Relaxed point defects in CaZnOS (P63mc)

Each is one defect in a periodic cell, named by the atoms that it adds and removes. Nearby atoms may have rearranged, and its site needn't be the most stable one. Unless it was free, the lattice is the bulk crystal's, which may come from another functional.

Cu in place of one Zn atom (Ca28CuO28S28Zn27, atomic moments summing to 0.9 μB), relaxed in r2SCAN:
112
Lattice="0 12.9908 0 5.6252 3.2477 11.3339 13.1255 -3.2477 0" pbc="T T T"
Ca 13.129 -1.049 0.021
Ca 1.905 11.901 0.011
O 3.771 0.01 0.69
O 7.5 0.008 0.697
O 11.233 0.024 0.689
O 1.891 3.267 0.688
O 5.631 3.253 0.694
O 9.375 3.26 0.695
O 13.126 3.252 0.693
O 3.759 6.496 0.691
O 7.502 6.5 0.698
O 11.257 6.512 0.704
O 1.884 9.723 0.684
O 5.632 9.747 0.696
O 9.392 9.745 0.704
O 13.175 9.772 0.721
Zn 7.483 0.004 2.599
Zn 11.234 0.018 2.595
Zn 1.859 3.232 2.592
Zn 5.625 3.244 2.596
Zn 13.13 3.25 2.595
Zn 9.375 3.251 2.597
Zn 3.754 6.481 2.591
Zn 7.498 6.493 2.6
Zn 11.253 6.494 2.607
Zn 1.878 9.728 2.589
Zn 5.622 9.74 2.598
Zn 9.375 9.748 2.606
Cu 13.017 9.674 2.586
Zn 3.725 12.984 2.593
S 13.095 -1.11 3.444
S 1.829 11.899 3.44
S 3.747 2.163 3.512
S 7.497 2.167 3.52
S 11.246 2.178 3.522
S 1.876 5.406 3.513
S 5.626 5.409 3.52
S 9.372 5.414 3.522
S 13.126 5.408 3.52
S 3.753 8.644 3.518
S 7.496 8.661 3.52
S 5.61 11.907 3.518
S 9.36 11.914 3.52
S 11.229 8.65 3.566
Ca 5.621 1.084 5.648
Ca 13.121 1.085 5.631
Ca 3.744 4.329 5.649
Ca 13.128 7.583 5.645
Ca 3.75 10.82 5.634
Ca 11.251 10.831 5.644
Ca 14.987 10.822 5.605
Ca 9.366 1.086 5.661
Ca 7.497 4.329 5.656
Ca 11.25 4.332 5.66
Ca 15 4.327 5.655
Ca 5.625 7.575 5.656
Ca 9.374 7.581 5.673
Ca 7.496 10.825 5.659
O 14.991 -0.008 6.349
O 3.736 12.989 6.339
O 11.251 0.006 6.358
O 5.62 3.248 6.361
O 13.126 3.243 6.359
O 9.374 3.251 6.366
O 3.75 6.492 6.364
O 7.495 6.492 6.367
O 11.256 6.496 6.366
O 15.003 6.498 6.357
O 5.619 9.742 6.363
O 13.128 9.749 6.358
O 9.375 9.753 6.366
O 7.491 12.991 6.368
Zn 16.873 9.753 8.241
Zn 15.001 0.005 8.253
Zn 16.878 3.247 8.265
Zn 5.63 3.254 8.264
Zn 9.379 3.256 8.268
Zn 13.136 3.251 8.259
Zn 7.495 6.492 8.269
Zn 11.255 6.503 8.267
Zn 15.004 6.509 8.26
Zn 5.627 9.745 8.265
Zn 9.384 9.752 8.266
Zn 13.137 9.756 8.258
Zn 7.495 12.991 8.27
Zn 11.252 13.001 8.26
S 13.131 1.087 9.186
S 16.88 1.085 9.193
S 7.5 4.333 9.189
S 11.259 4.334 9.182
S 15.005 4.34 9.179
S 5.624 7.581 9.186
S 9.377 7.583 9.179
S 13.131 7.588 9.185
S 16.879 7.591 9.18
S 7.503 10.828 9.185
S 11.258 10.836 9.185
S 15.008 10.835 9.189
S 5.621 14.081 9.188
S 9.375 14.077 9.184
Ca 11.26 2.169 11.318
Ca 14.998 2.174 11.322
Ca 9.383 5.421 11.317
Ca 13.129 5.42 11.32
Ca 16.872 5.428 11.313
Ca 7.506 8.673 11.318
Ca 11.257 8.663 11.317
Ca 15.004 8.672 11.324
Ca 5.627 11.91 11.316
Ca 9.388 11.905 11.315
Ca 13.133 11.911 11.327
Ca 16.886 11.916 11.327

Tl in place of one Ca atom (Ca13O14S14TlZn14, charge +1), relaxed in r2SCAN:
56
Lattice="-7.5003 -6.4954 0 -9.3753 3.2477 0 0 0 -11.3339" pbc="T T T"
O -11.249 0.001 -10.651
O -7.502 -6.401 -10.635
O -9.297 -3.295 -10.64
O -5.713 -3.29 -10.638
O -13.107 -3.244 -10.645
O -7.508 0.017 -10.648
O -3.764 -0.023 -10.647
Zn -7.506 -6.464 -8.701
Zn -9.349 -3.267 -8.705
Zn -5.663 -3.261 -8.703
Zn -13.121 -3.241 -8.74
Zn -11.244 -0.007 -8.746
Zn -7.492 0.003 -8.743
Zn -3.757 -0.018 -8.742
S -11.247 -4.334 -7.847
S -7.502 -4.329 -7.774
S -13.132 -1.069 -7.849
S -9.372 -1.09 -7.846
S -5.628 -1.086 -7.833
S -1.867 -1.083 -7.843
S -7.502 2.171 -7.843
Ca -9.378 -5.411 -5.678
Ca -15.002 -2.162 -5.682
Ca -11.255 -2.162 -5.692
Ca -7.501 -2.165 -5.671
Ca -3.744 -2.161 -5.68
Ca -9.375 1.077 -5.682
Ca -5.625 1.087 -5.668
O -13.132 -3.239 -4.959
O -9.385 -3.244 -4.975
O -5.617 -3.244 -4.976
O -11.249 -0.003 -4.967
O -7.496 -0.006 -4.957
O -3.746 0.007 -4.957
O -9.375 3.243 -4.981
Zn -9.394 -3.251 -3.085
Zn -13.103 -3.243 -3.064
Zn -5.613 -3.244 -3.086
Zn -11.243 -0.011 -3.068
Zn -7.5 0.018 -3.061
Zn -3.77 -0.019 -3.063
Zn -9.372 3.234 -3.091
S -9.354 -5.413 -2.127
S -15.023 -2.158 -2.125
S -11.246 -2.172 -2.117
S -7.506 -2.194 -2.136
S -3.753 -2.173 -2.127
S -9.377 1.082 -2.129
S -5.629 1.086 -2.134
Tl -7.505 -4.331 -0.074
Ca -11.259 -4.362 -0.012
Ca -13.119 -1.094 -0.014
Ca -9.368 -1.067 -0.017
Ca -5.65 -1.065 -0.027
Ca -1.894 -1.084 -0.021
Ca -7.475 2.176 -0.014

Tl in place of one Ca atom (Ca13O14S14TlZn14, charge -1), relaxed in r2SCAN:
56
Lattice="-7.5003 -6.4954 0 -9.3753 3.2477 0 0 0 -11.3339" pbc="T T T"
Tl -7.502 -4.331 -11.222
O -13.162 -3.265 -10.627
O -11.252 -0.001 -10.638
O -7.464 -0.018 -10.633
O -3.753 0.035 -10.632
O -9.676 -3.063 -10.545
O -5.317 -3.081 -10.549
O -9.392 2.895 -10.547
Zn -13.121 -3.253 -8.73
Zn -9.408 -3.225 -8.7
Zn -5.592 -3.236 -8.704
Zn -11.249 -0.009 -8.742
Zn -7.487 0.008 -8.736
Zn -3.764 -0.015 -8.736
Zn -9.386 3.209 -8.702
S -11.259 -4.349 -7.774
S -7.499 -4.329 -7.816
S -13.103 -1.104 -7.769
S -5.634 -1.069 -7.765
S -1.907 -1.093 -7.771
S -9.361 -1.049 -7.773
S -7.485 2.167 -7.772
Ca -9.383 -5.415 -5.668
Ca -14.997 -2.169 -5.667
Ca -11.235 -2.16 -5.694
Ca -7.5 -2.155 -5.662
Ca -3.754 -2.179 -5.682
Ca -9.387 1.097 -5.689
Ca -5.626 1.085 -5.707
O -7.504 -6.489 -4.977
O -13.1 -3.251 -5.015
O -5.63 -3.252 -4.978
O -9.371 -3.249 -4.979
O -11.248 -0.001 -4.974
O -7.509 0.029 -5.014
O -3.768 -0.016 -5.014
Zn -7.5 -6.479 -3.069
Zn -13.104 -3.251 -3.12
Zn -9.355 -3.263 -3.07
Zn -5.641 -3.257 -3.07
Zn -11.244 -0.009 -3.077
Zn -7.509 0.028 -3.118
Zn -3.768 -0.015 -3.117
S -9.424 -5.444 -2.225
S -14.956 -2.198 -2.226
S -11.241 -2.175 -2.178
S -3.755 -2.174 -2.183
S -7.498 -2.109 -2.228
S -9.383 1.09 -2.176
S -5.629 1.081 -2.186
Ca -5.598 -1.069 -0.054
Ca -11.282 -4.315 -0.04
Ca -13.093 -1.107 -0.031
Ca -1.915 -1.104 -0.032
Ca -9.373 -1.043 -0.028
Ca -7.504 2.135 -0.042

Tl in place of one Ca atom (Ca13O14S14TlZn14, atomic moments summing to 0.8 μB), loosely relaxed in r2SCAN:
56
Lattice="-7.5003 -6.4954 0 -9.3753 3.2477 0 0 0 -11.3339" pbc="T T T"
Tl -7.502 -4.333 -11.273
O -13.128 -3.257 -10.642
O -9.461 -3.195 -10.588
O -5.54 -3.202 -10.592
O -11.248 -0.001 -10.647
O -7.487 0.005 -10.645
O -3.761 -0.001 -10.644
O -9.384 3.148 -10.585
Zn -7.504 -6.491 -8.684
Zn -9.384 -3.25 -8.686
Zn -13.121 -3.248 -8.739
Zn -5.633 -3.243 -8.691
Zn -11.248 -0.01 -8.744
Zn -7.485 0.006 -8.742
Zn -3.76 -0.017 -8.742
S -11.254 -4.343 -7.807
S -7.501 -4.325 -7.787
S -13.121 -1.088 -7.808
S -9.364 -1.069 -7.808
S -5.63 -1.077 -7.796
S -1.885 -1.087 -7.806
S -7.493 2.17 -7.805
Ca -9.381 -5.414 -5.667
Ca -14.998 -2.168 -5.668
Ca -11.248 -2.159 -5.699
Ca -7.499 -2.159 -5.661
Ca -3.746 -2.171 -5.685
Ca -9.38 1.086 -5.69
Ca -5.623 1.085 -5.695
O -13.111 -3.248 -4.989
O -9.382 -3.243 -4.982
O -5.62 -3.248 -4.98
O -11.247 -0.003 -4.971
O -7.503 0.017 -4.991
O -3.759 -0.01 -4.983
O -0.002 -0.003 -4.978
Zn -7.5 -6.492 -3.077
Zn -9.384 -3.251 -3.081
Zn -13.11 -3.246 -3.093
Zn -5.628 -3.244 -3.079
Zn -11.24 -0.013 -3.074
Zn -7.505 0.019 -3.095
Zn -3.762 -0.015 -3.086
S -9.395 -5.426 -2.189
S -14.984 -2.177 -2.189
S -3.751 -2.176 -2.155
S -7.506 -2.146 -2.197
S -9.379 1.087 -2.154
S -5.63 1.081 -2.161
S -11.248 -2.174 -2.146
Ca -11.259 -4.341 -0.031
Ca -13.112 -1.1 -0.026
Ca -9.367 -1.063 -0.027
Ca -5.629 -1.077 -0.045
Ca -1.897 -1.09 -0.032
Ca -7.495 2.165 -0.032

K in place of one Ca atom (Ca13KO14S14Zn14, charge +1), loosely relaxed in r2SCAN:
56
Lattice="-7.5003 -6.4954 0 -9.3753 3.2477 0 0 0 -11.3339" pbc="T T T"
O -11.36 0.005 -10.673
O -3.77 0.019 -10.719
O -7.554 0.111 -10.674
O -13.011 -3.387 -10.644
O -9.643 -3.042 -10.547
O -5.701 -4.519 -10.213
O -15.84 -2.571 -10.204
Zn -11.24 -0.016 -8.768
Zn -7.538 0.02 -8.763
Zn -3.712 0.034 -8.801
Zn -13.066 -3.303 -8.744
Zn -9.458 -3.22 -8.702
Zn -7.306 -6.323 -8.48
Zn -5.685 -3.506 -8.505
S -5.604 -1.215 -8.13
S -1.748 -1.02 -8.071
S -13.047 -1.134 -7.762
S -9.375 -1.041 -7.795
S -11.249 -4.394 -7.746
S -7.416 2.131 -7.732
S -7.621 -4.254 -7.584
Ca -3.765 -2.184 -5.797
Ca -9.402 1.104 -5.752
Ca -11.241 -2.121 -5.664
Ca -5.636 1.111 -5.682
Ca -9.431 -5.398 -5.593
Ca -14.993 -2.162 -5.579
Ca -7.532 -2.118 -5.621
O -13.086 -3.239 -4.989
O -5.618 -3.2 -5.006
O -3.817 -0.08 -5.025
O -0.027 -0.011 -5.01
O -11.278 0.071 -4.958
O -7.54 0.069 -5.004
O -9.395 -3.214 -4.948
Zn -13.101 -3.205 -3.105
Zn -9.384 -3.223 -3.061
Zn -5.683 -3.223 -3.113
Zn -3.844 -0.08 -3.133
Zn -0.027 0.007 -3.117
Zn -11.292 0.061 -3.069
Zn -7.573 0.101 -3.117
S -9.478 -5.468 -2.291
S -15 -2.166 -2.254
S -11.253 -2.123 -2.169
S -7.512 -2.041 -2.227
S -5.656 1.107 -2.197
S -3.853 -2.195 -2.062
S -9.431 1.158 -2.073
K -7.717 -4.219 -0.265
Ca -11.181 -4.322 -0.119
Ca -2.053 -1.171 -0.107
Ca -5.699 -0.869 -0.072
Ca -7.387 2.233 -0.101
Ca -13.072 -1.288 -0.043
Ca -9.435 -1.014 -0.025

K in place of one Ca atom (Ca27KO28S28Zn28, charge -1), relaxed in r2SCAN:
112
Lattice="0 12.9908 0 5.6252 3.2477 11.3339 13.1255 -3.2477 0" pbc="T T T"
Ca 5.605 -1.083 0.002
Ca 7.529 2.147 0.011
Ca 5.613 5.398 0.02
Ca 13.125 5.429 0.026
Ca 7.499 8.665 0.009
K 13.131 -1.081 0.058
O 3.74 0.001 0.717
O 7.463 -0.015 0.712
O 5.67 3.235 0.712
O 9.367 3.28 0.713
O 13.135 3.259 0.717
O 3.768 6.526 0.716
O 7.484 6.5 0.711
O 11.219 6.471 0.713
O 1.903 9.718 0.712
O 5.629 9.747 0.712
O 9.371 9.741 0.715
O 10.967 0.165 0.778
O 2.17 3.416 0.782
O 13.12 9.413 0.78
Zn 7.501 -0.012 2.612
Zn 11.215 0.022 2.622
Zn 5.624 3.234 2.612
Zn 9.386 3.248 2.612
Zn 13.139 3.249 2.615
Zn 1.928 3.273 2.627
Zn 3.734 6.49 2.615
Zn 7.486 6.49 2.614
Zn 11.236 6.506 2.611
Zn 5.622 9.74 2.615
Zn 9.384 9.746 2.612
Zn 13.122 9.692 2.625
Zn 1.883 9.754 2.611
Zn 3.734 13.002 2.615
S 13.13 -1.084 3.473
S 7.512 2.159 3.534
S 5.618 5.404 3.535
S 9.363 5.416 3.544
S 13.126 5.428 3.527
S 3.754 8.659 3.545
S 7.497 8.659 3.533
S 5.619 11.908 3.534
S 3.777 2.153 3.586
S 11.259 2.193 3.571
S 1.875 5.438 3.587
S 11.224 8.648 3.583
S 1.894 11.898 3.58
S 9.356 11.894 3.575
Ca 13.119 1.083 5.645
Ca 11.249 10.825 5.647
Ca 14.993 10.822 5.645
Ca 5.622 1.086 5.681
Ca 9.379 1.08 5.658
Ca 3.748 4.329 5.698
Ca 7.509 4.328 5.685
Ca 11.262 4.327 5.658
Ca 15.009 4.33 5.681
Ca 5.63 7.588 5.684
Ca 9.378 7.58 5.683
Ca 13.125 7.577 5.663
Ca 3.748 10.835 5.661
Ca 7.506 10.834 5.658
O 11.252 -0.007 6.368
O 14.978 -0.012 6.352
O 5.633 3.249 6.376
O 9.396 3.24 6.361
O 13.132 3.243 6.372
O 3.76 6.501 6.377
O 7.503 6.497 6.373
O 11.257 6.49 6.374
O 15.002 6.502 6.373
O 13.118 9.744 6.369
O 5.628 9.767 6.359
O 9.377 9.75 6.376
O 3.739 12.997 6.375
O 7.504 12.995 6.372
Zn 14.986 0 8.254
Zn 9.395 3.244 8.264
Zn 13.143 3.248 8.271
Zn 16.904 3.246 8.285
Zn 5.633 3.266 8.284
Zn 7.49 6.492 8.282
Zn 11.254 6.495 8.274
Zn 15.003 6.508 8.274
Zn 13.114 9.746 8.269
Zn 16.859 9.748 8.274
Zn 5.632 9.767 8.261
Zn 9.381 9.751 8.275
Zn 7.498 12.993 8.273
Zn 11.25 12.988 8.268
S 16.843 1.065 9.146
S 13.114 1.08 9.191
S 7.54 4.315 9.154
S 11.269 4.326 9.192
S 15.007 4.339 9.175
S 5.634 7.625 9.156
S 9.385 7.584 9.177
S 13.124 7.582 9.196
S 16.876 7.592 9.194
S 7.508 10.84 9.195
S 11.251 10.827 9.203
S 14.981 10.826 9.192
S 5.62 14.068 9.175
S 9.383 14.068 9.189
Ca 14.971 2.17 11.314
Ca 9.411 5.418 11.314
Ca 16.864 5.441 11.323
Ca 7.524 8.688 11.316
Ca 14.978 8.666 11.324
Ca 9.39 11.911 11.325
Ca 16.863 11.88 11.31
Ca 7.503 15.128 11.311

Bi in place of one S atom (BiCa14O14S13Zn14, charge -1), loosely relaxed in r2SCAN:
56
Lattice="-7.5003 -6.4954 0 -9.3753 3.2477 0 0 0 -11.3339" pbc="T T T"
Ca -7.499 -4.338 -11.122
O -13.165 -3.26 -10.651
O -9.469 -3.195 -10.733
O -5.526 -3.201 -10.732
O -11.245 -0.007 -10.66
O -3.737 0.028 -10.654
O -9.383 3.132 -10.73
O -7.477 -0.031 -10.65
Zn -9.515 -3.175 -8.815
Zn -5.478 -3.176 -8.813
Zn -11.245 -0.015 -8.752
Zn -9.396 3.077 -8.814
Zn -13.219 -3.251 -8.742
Zn -7.467 -0.065 -8.741
Zn -3.717 0.064 -8.745
S -11.334 -4.287 -7.829
Bi -7.498 -4.334 -7.812
S -13.064 -1.107 -7.821
S -1.928 -1.13 -7.821
S -9.381 -1.031 -7.818
S -5.553 -1.033 -7.829
S -7.507 2.078 -7.819
Ca -11.234 -2.17 -5.733
Ca -3.759 -2.181 -5.73
Ca -9.381 1.093 -5.728
Ca -5.625 1.08 -5.734
Ca -9.395 -5.419 -5.57
Ca -14.989 -2.181 -5.568
Ca -7.495 -2.154 -5.557
O -13.085 -3.268 -4.966
O -11.25 -0.005 -4.998
O -7.501 0.039 -4.964
O -3.787 -0.029 -4.966
O -9.408 -3.226 -4.902
O -5.584 -3.239 -4.904
O -9.384 3.208 -4.911
Zn -13.109 -3.243 -3.072
Zn -11.242 -0.008 -3.108
Zn -7.493 0 -3.069
Zn -3.758 -0.018 -3.071
Zn -5.604 -3.255 -3.011
Zn -9.386 -3.245 -3.009
Zn -9.379 3.237 -3.018
S -9.378 1.056 -2.15
S -5.625 1.079 -2.151
S -9.391 -5.422 -2.142
S -14.995 -2.186 -2.14
S -11.267 -2.152 -2.139
S -7.489 -2.168 -2.142
S -3.723 -2.171 -2.145
Ca -11.289 -4.324 -0.04
Ca -13.095 -1.107 -0.034
Ca -9.369 -1.054 -0.039
Ca -5.596 -1.063 -0.041
Ca -1.905 -1.106 -0.041
Ca -7.496 2.123 -0.041

Bi in place of one S atom (BiCa14O14S13Zn14, charge +1, atomic moments summing to 1.5 μB), loosely relaxed in r2SCAN:
56
Lattice="-7.5003 -6.4954 0 -9.3753 3.2477 0 0 0 -11.3339" pbc="T T T"
Ca -7.506 -4.316 -11.315
O -9.436 -3.197 -10.785
O -5.566 -3.21 -10.774
O -13.125 -3.249 -10.657
O -7.493 0.008 -10.653
O -3.762 0.005 -10.662
O -9.383 3.198 -10.686
O -11.258 0.018 -10.623
Zn -9.586 -3.094 -8.923
Zn -5.389 -3.087 -8.918
Zn -9.381 2.808 -8.864
Zn -13.128 -3.25 -8.765
Zn -7.482 -0.043 -8.761
Zn -3.759 0.033 -8.77
Zn -11.281 -0.002 -8.729
Bi -7.497 -4.363 -7.816
S -11.23 -4.316 -7.82
S -13.157 -1.098 -7.807
S -9.385 -1.071 -7.813
S -5.613 -1.084 -7.801
S -1.916 -1.076 -7.785
S -7.471 2.135 -7.801
Ca -11.221 -2.176 -5.698
Ca -3.765 -2.202 -5.671
Ca -9.387 1.09 -5.686
Ca -5.616 1.08 -5.685
Ca -9.413 -5.462 -5.425
Ca -14.969 -2.219 -5.432
Ca -7.489 -2.103 -5.424
O -13.052 -3.282 -4.952
O -11.245 -0.014 -4.997
O -5.61 -3.259 -4.913
O -9.38 -3.244 -4.929
O -3.812 -0.055 -4.949
O -7.503 0.078 -4.95
O -9.381 3.191 -4.886
Zn -13.072 -3.256 -3.056
Zn -11.24 -0.007 -3.107
Zn -3.792 -0.035 -3.054
Zn -7.512 0.061 -3.054
Zn -5.604 -3.253 -3.01
Zn -9.389 -3.243 -3.024
Zn -9.372 3.214 -2.991
S -9.395 -5.426 -2.169
S -14.983 -2.189 -2.16
S -3.727 -2.18 -2.151
S -7.495 -2.145 -2.185
S -11.247 -2.148 -2.145
S -9.394 1.063 -2.12
S -5.629 1.086 -2.14
Ca -11.28 -4.341 -0.08
Ca -13.083 -1.102 -0.071
Ca -1.92 -1.095 -0.068
Ca -9.382 -1.023 -0.064
Ca -5.629 -1.045 -0.096
Ca -7.471 2.159 -0.064

Bi in place of one S atom (BiCa14O14S13Zn14, charge +3), loosely relaxed in r2SCAN:
56
Lattice="-7.5003 -6.4954 0 -9.3753 3.2477 0 0 0 -11.3339" pbc="T T T"
O -9.378 3.082 -10.886
O -3.777 -0.082 -10.655
O -13.045 -3.314 -10.634
O -11.266 -0.105 -10.591
O -7.498 -0.028 -10.624
O -5.927 -3.364 -10.274
O -9.045 -3.333 -10.283
Zn -9.37 3.156 -8.988
Zn -3.668 0.101 -8.774
Bi -7.5 -3.893 -8.709
Zn -13.2 -3.303 -8.747
Zn -4.935 -2.766 -8.705
Zn -10.067 -2.722 -8.742
Zn -7.495 0.085 -8.74
Zn -11.232 0.156 -8.706
S -11.248 -4.294 -7.751
S -13.09 -1.103 -7.773
S -1.84 -0.951 -7.819
S -5.574 -0.881 -7.754
S -7.554 2.246 -7.809
S -9.392 -0.887 -7.725
Ca -3.757 -2.181 -5.619
Ca -11.207 -2.138 -5.583
Ca -7.488 -2.08 -5.632
Ca -9.404 1.124 -5.59
Ca -5.621 1.093 -5.571
Ca -9.447 -5.459 -5.482
Ca -14.916 -2.226 -5.504
O -7.496 -6.45 -4.961
O -9.318 -3.251 -4.996
O -5.662 -3.269 -5.018
O -13.035 -3.26 -4.895
O -3.796 -0.059 -4.896
O -11.274 0.011 -4.915
O -7.514 0.042 -4.944
Zn -9.342 -3.266 -3.096
Zn -5.641 -3.278 -3.117
Zn -7.519 -0.021 -3.053
Zn -9.361 3.186 -3.062
Zn -13.027 -3.312 -3.003
Zn -3.803 -0.123 -3.005
Zn -11.272 -0.047 -3.026
S -9.409 -5.458 -2.204
S -14.949 -2.21 -2.197
S -9.39 1.034 -2.158
S -3.803 -2.269 -2.071
S -11.184 -2.221 -2.061
S -7.488 -2.212 -2.126
S -5.628 1.02 -2.11
Ca -7.499 -4.563 -0.37
Ca -11.247 -4.454 -0.064
Ca -1.913 -1.202 -0.107
Ca -7.444 2.091 -0.106
Ca -13.103 -1.197 -0.013
Ca -9.327 -1.06 -0.05
Ca -5.688 -1.105 -0.039

Bi in place of one S atom (BiCa14O14S13Zn14, atomic moments summing to 0.8 μB), relaxed in r2SCAN:
56
Lattice="-7.5003 -6.4954 0 -9.3753 3.2477 0 0 0 -11.3339" pbc="T T T"
Ca -7.503 -4.354 -11.232
O -9.439 -3.198 -10.759
O -5.55 -3.216 -10.771
O -9.371 3.136 -10.751
O -7.485 -0.034 -10.669
O -3.754 0.009 -10.662
O -13.132 -3.265 -10.65
O -11.272 -0.017 -10.646
Zn -9.499 -3.071 -8.874
Zn -5.397 -3.082 -8.907
Zn -7.481 -0.054 -8.77
Zn -3.716 0.042 -8.763
Zn -9.326 3.059 -8.848
Zn -13.152 -3.275 -8.75
Zn -11.29 0.009 -8.746
S -11.216 -4.301 -7.833
Bi -7.478 -4.325 -7.773
S -13.164 -1.107 -7.821
S -5.579 -1.059 -7.823
S -1.891 -1.091 -7.83
S -9.411 -1.012 -7.821
S -7.456 2.075 -7.821
Ca -11.229 -2.174 -5.714
Ca -3.754 -2.186 -5.706
Ca -9.378 1.088 -5.721
Ca -5.622 1.075 -5.711
Ca -9.396 -5.438 -5.491
Ca -14.984 -2.209 -5.492
Ca -7.497 -2.147 -5.493
O -13.068 -3.28 -4.963
O -11.246 -0.01 -5.008
O -7.501 0.047 -4.961
O -3.791 -0.037 -4.961
O -5.585 -3.251 -4.917
O -9.407 -3.236 -4.906
O -9.384 3.19 -4.899
Zn -13.089 -3.262 -3.066
Zn -11.241 -0.008 -3.118
Zn -7.507 0.018 -3.064
Zn -3.767 -0.023 -3.063
Zn -5.59 -3.253 -3.019
Zn -9.392 -3.246 -3.008
Zn -9.375 3.203 -3.003
S -9.386 -5.428 -2.155
S -14.987 -2.192 -2.163
S -7.49 -2.168 -2.171
S -3.717 -2.175 -2.152
S -11.26 -2.152 -2.145
S -9.387 1.043 -2.138
S -5.625 1.075 -2.15
Ca -11.273 -4.338 -0.057
Ca -13.092 -1.125 -0.075
Ca -5.613 -1.058 -0.096
Ca -9.383 -1.043 -0.067
Ca -7.476 2.125 -0.055
Ca -1.907 -1.114 -0.043

Bi in place of one S atom (BiCa14O14S13Zn14, charge +2, atomic moments summing to 2.3 μB), loosely relaxed in r2SCAN:
56
Lattice="-7.5003 -6.4954 0 -9.3753 3.2477 0 0 0 -11.3339" pbc="T T T"
O -13.106 -3.253 -10.659
O -9.382 -3.234 -10.677
O -5.609 -3.25 -10.693
O -7.498 0.022 -10.654
O -3.771 -0.01 -10.659
O -0.013 -0.012 -10.677
O -11.253 0.007 -10.612
Zn -9.769 -3.026 -8.869
Zn -5.22 -3.028 -8.888
Zn -9.391 2.785 -8.873
Zn -13.151 -3.262 -8.772
Zn -7.474 -0.012 -8.767
Zn -3.759 0.036 -8.773
Zn -11.256 0.005 -8.72
Bi -7.486 -4.331 -7.902
S -11.265 -4.336 -7.781
S -13.12 -1.116 -7.781
S -9.358 -1.062 -7.786
S -5.621 -1.076 -7.786
S -1.918 -1.059 -7.782
S -7.49 2.163 -7.788
Ca -11.205 -2.157 -5.667
Ca -3.763 -2.205 -5.653
Ca -9.403 1.119 -5.664
Ca -5.629 1.084 -5.652
Ca -9.479 -5.464 -5.439
Ca -14.908 -2.23 -5.413
Ca -7.491 -2.053 -5.412
O -7.514 -6.469 -4.967
O -9.35 -3.255 -4.971
O -5.641 -3.271 -4.969
O -11.244 -0.002 -4.968
O -13.017 -3.283 -4.926
O -3.835 -0.069 -4.93
O -7.524 0.112 -4.927
Zn -9.385 -3.243 -3.062
Zn -5.614 -3.246 -3.059
Zn -11.238 -0.009 -3.078
Zn -0.009 -0.006 -3.058
Zn -13.047 -3.263 -3.031
Zn -3.806 -0.054 -3.035
Zn -7.525 0.079 -3.032
S -9.397 -5.419 -2.192
S -14.986 -2.181 -2.196
S -7.497 -2.148 -2.199
S -11.221 -2.157 -2.125
S -3.75 -2.2 -2.141
S -9.403 1.103 -2.128
S -5.63 1.082 -2.121
Ca -11.261 -4.359 -0.077
Ca -7.505 -4.332 -0.109
Ca -13.086 -1.108 -0.075
Ca -5.645 -1.059 -0.086
Ca -1.92 -1.098 -0.075
Ca -9.369 -1.034 -0.058
Ca -7.472 2.171 -0.071

P in place of one S atom (Ca14O14PS13Zn14, charge +1), loosely relaxed in r2SCAN:
56
Lattice="-7.5003 -6.4954 0 -9.3753 3.2477 0 0 0 -11.3339" pbc="T T T"
Ca -11.242 -4.348 -11.288
Ca -7.502 -4.302 -11.313
Ca -1.958 -1.164 -11.305
Ca -13.135 -1.123 -11.273
Ca -5.622 -1.133 -11.26
Ca -7.431 2.069 -11.31
Ca -9.383 -1.143 -11.25
O -9.377 3.173 -10.878
O -13.131 -3.286 -10.601
O -9.372 -3.303 -10.567
O -5.633 -3.294 -10.575
O -7.501 -0.055 -10.598
O -11.259 -0.042 -10.609
O -3.753 -0.01 -10.614
Zn -9.374 3.227 -8.939
Zn -9.36 -3.375 -8.651
Zn -13.182 -3.278 -8.702
Zn -5.673 -3.323 -8.656
Zn -11.233 -0.004 -8.712
Zn -7.48 -0.03 -8.698
Zn -3.734 -0.015 -8.713
P -7.499 -4.498 -7.87
S -11.319 -4.344 -7.786
S -13.086 -1.101 -7.804
S -9.372 -1.127 -7.831
S -5.596 -1.106 -7.815
S -1.827 -1.077 -7.807
S -7.571 2.15 -7.783
O -7.501 -4.944 -6.263
Ca -3.705 -2.106 -5.755
Ca -9.363 0.849 -5.817
Ca -7.461 -2.316 -5.707
Ca -11.279 -2.141 -5.725
Ca -5.678 1.029 -5.712
Ca -9.636 -5.233 -5.641
Ca -14.749 -2.027 -5.649
O -7.524 -0.094 -4.988
O -11.252 0.014 -4.969
O -13.062 -3.321 -4.942
O -5.494 -3.167 -4.933
O -9.45 -3.127 -4.932
O -3.818 -0.02 -4.931
Zn -7.454 -0.069 -3.093
Zn -11.308 -0.045 -3.073
Zn -13.043 -3.325 -3.049
Zn -9.383 -3.152 -3.044
Zn -5.603 -3.186 -3.048
Zn -3.813 -0.071 -3.039
S -9.416 -5.393 -2.235
S -14.955 -2.165 -2.229
S -9.372 0.989 -2.204
Zn -9.376 3.22 -2.248
S -11.268 -2.174 -2.08
S -7.486 -2.201 -2.102
S -3.735 -2.185 -2.079
S -5.644 1.045 -2.104
